Relaxed structures from a DFT study of S on Ni's site in NiSi (Pnma)

They can include metastable forms and reference structures, such as a clean host or a free molecule. Learned potentials proposed many of the starting structures, and made any amorphous part.

A periodic cell (Ni47SSi48), relaxed in PBEsol:
96
Lattice="0 0 -11.022 0 -10.0772 -5.511 -10.1986 0 -5.511" pbc="T T T"
Ni -10.137 -9.262 -21.024
Si -9.313 -9.256 -18.809
Si -9.293 -5.877 -18.815
Ni -7.704 -7.571 -18.265
Ni -5.145 -7.552 -17.584
Si -6.763 -9.215 -16.989
Si -6.736 -5.891 -17.019
Si -8.575 -7.557 -16.063
Si -3.447 -7.544 -16.083
Si -8.54 -4.185 -16.091
Si -8.54 -0.858 -16.091
Ni -10.145 -9.241 -15.512
Ni -5.037 -9.201 -15.545
Ni -10.137 -5.858 -15.513
Ni -5.038 -5.869 -15.51
Ni -10.142 -2.521 -15.512
S -5.409 -2.521 -15.104
Ni -7.603 -9.22 -14.809
Ni -2.474 -9.213 -14.833
Ni -7.629 -5.874 -14.822
Ni -2.474 -5.9 -14.816
Ni -7.629 -2.522 -14.821
Si -6.02 -7.552 -14.275
Si -0.878 -7.564 -14.274
Si -6.041 -4.395 -14.115
Si -6.041 -0.648 -14.115
Si -4.169 -9.188 -13.368
Si -9.293 -9.243 -13.304
Si -9.313 -5.864 -13.298
Si -4.152 -5.907 -13.3
Si -9.306 -2.521 -13.301
Si -4.066 -2.521 -13.042
Ni -2.569 -7.56 -12.762
Ni -7.704 -7.549 -12.754
Ni -2.581 -4.232 -12.756
Ni -2.581 -0.811 -12.756
Ni -7.729 -4.21 -12.709
Ni -7.73 -0.833 -12.709
Ni -5.145 -7.568 -12.073
Ni -0.047 -7.562 -12.068
Ni -0.037 -4.182 -12.065
Ni -5.146 -4.247 -12.018
Ni -5.146 -0.796 -12.017
Si -1.627 -9.25 -11.518
Si -6.736 -9.229 -11.508
Si -6.763 -5.905 -11.478
Si -1.612 -5.882 -11.51
Si -6.736 -2.521 -11.498
Si -1.636 -2.521 -11.502
Si -8.575 -7.563 -10.552
Si -3.447 -7.576 -10.572
Si -8.568 -4.199 -10.52
Si -3.441 -4.218 -10.528
Si -8.568 -0.844 -10.52
Si -3.441 -0.825 -10.528
Ni -5.038 -9.251 -9.999
Ni -10.145 -5.879 -10.001
Ni -5.037 -5.919 -10.034
Ni -10.149 -2.521 -9.995
Ni -5.04 -2.521 -9.999
Ni -7.629 -9.246 -9.311
Ni -2.474 -9.22 -9.305
Ni -7.603 -5.9 -9.298
Ni -2.474 -5.908 -9.322
Ni -7.573 -2.521 -9.291
Ni -2.521 -2.521 -9.295
Si -6.02 -7.568 -8.764
Si -0.878 -7.556 -8.763
Si -5.997 -4.237 -8.797
Si -0.914 -4.192 -8.754
Si -0.914 -0.851 -8.754
Si -5.997 -0.806 -8.797
Si -4.169 -5.932 -7.857
Si -4.152 -9.213 -7.789
Si -9.267 -2.521 -7.801
Si -4.221 -2.522 -7.758
Ni -2.569 -7.561 -7.251
Ni -7.679 -4.225 -7.26
Ni -2.607 -4.203 -7.263
Ni -7.679 -0.818 -7.26
Ni -2.607 -0.84 -7.263
Ni -0.047 -7.558 -6.557
Ni -5.132 -4.312 -6.634
Ni -5.132 -0.731 -6.634
Ni -0.061 -4.182 -6.538
Ni -0.061 -0.861 -6.538
Si -6.609 -2.521 -6.162
Si -1.612 -9.239 -5.999
Si -1.627 -5.87 -6.007
Si -1.675 -2.521 -5.977
Si -3.437 -4.246 -5.08
Si -3.437 -0.797 -5.08
Ni -2.514 -2.521 -3.792
Si -0.896 -4.195 -3.245
Si -0.896 -0.848 -3.245
Ni -0.037 -0.861 -1.043
